Relaxed crystal structures

CsHoZnSe3 (Cmcm), relaxed in r2SCAN+rVV10:
{"group": "Cmcm", "cell": {"a": 4.105, "b": 15.8, "c": 10.833}, "sites": [["Cs", "4c", 0, 0.2586, 0.25], ["Ho", "4a", 0, 0, 0], ["Zn", "4c", 0, 0.5407, 0.25], ["Se", "4c", 0, 0.9459, 0.25], ["Se", "8f", 0, 0.3814, 0.5573]]}

CsPbAlTe3 (Cmcm), relaxed in r2SCAN:
{"group": "Cmcm", "cell": {"a": 4.485, "b": 17.218, "c": 12.416}, "sites": [["Cs", "4c", 0, 0.2632, 0.25], ["Pb", "4a", 0, 0, 0], ["Al", "4c", 0, 0.5481, 0.25], ["Te", "4c", 0, 0.9521, 0.25], ["Te", "8f", 0, 0.3736, 0.5725]]}

CsYMgTe2Se (Cmcm), relaxed in r2SCAN:
{"group": "Cmcm", "cell": {"a": 4.453, "b": 16.716, "c": 11.465}, "sites": [["Cs", "4c", 0, 0.2666, 0.25], ["Y", "4a", 0, 0, 0], ["Mg", "4c", 0, 0.5366, 0.25], ["Se", "4c", 0, 0.9541, 0.25], ["Te", "8f", 0, 0.3755, 0.5473]]}

CsYMgTeSe2 (Cmcm), relaxed in r2SCAN+rVV10:
{"group": "Cmcm", "cell": {"a": 4.304, "b": 16.511, "c": 11.558}, "sites": [["Cs", "4c", 0, 0.2406, 0.25], ["Y", "4a", 0, 0, 0], ["Mg", "4c", 0, 0.5332, 0.25], ["Te", "4c", 0, 0.9274, 0.25], ["Se", "8f", 0, 0.3902, 0.561]]}

CsLiThSe3 (Cmcm), relaxed in r2SCAN:
{"group": "Cmcm", "cell": {"a": 4.364, "b": 15.647, "c": 11.271}, "sites": [["Cs", "4c", 0, 0.2609, 0.25], ["Th", "4a", 0, 0, 0], ["Li", "4c", 0, 0.5384, 0.25], ["Se", "4c", 0, 0.9504, 0.25], ["Se", "8f", 0, 0.3817, 0.5531]]}

CsYMgTe2Se (Cmcm), relaxed in r2SCAN+rVV10:
{"group": "Cmcm", "cell": {"a": 4.42, "b": 16.371, "c": 11.416}, "sites": [["Cs", "4c", 0, 0.2668, 0.25], ["Y", "4a", 0, 0, 0], ["Mg", "4c", 0, 0.5377, 0.25], ["Se", "4c", 0, 0.9529, 0.25], ["Te", "8f", 0, 0.3726, 0.5469]]}

CsYMgTe2S (Cmcm), relaxed in r2SCAN+rVV10:
{"group": "Cmcm", "cell": {"a": 4.382, "b": 16.332, "c": 11.157}, "sites": [["Cs", "4c", 0, 0.2688, 0.25], ["Y", "4a", 0, 0, 0], ["Mg", "4c", 0, 0.5336, 0.25], ["S", "4c", 0, 0.9604, 0.25], ["Te", "8f", 0, 0.3722, 0.5459]]}

CsLaMgTe2S (Cmcm), relaxed in r2SCAN:
{"group": "Cmcm", "cell": {"a": 4.569, "b": 16.586, "c": 11.656}, "sites": [["Cs", "4c", 0, 0.2721, 0.25], ["La", "4a", 0, 0, 0], ["Mg", "4c", 0, 0.5386, 0.25], ["S", "4c", 0, 0.9666, 0.25], ["Te", "8f", 0, 0.3688, 0.5527]]}
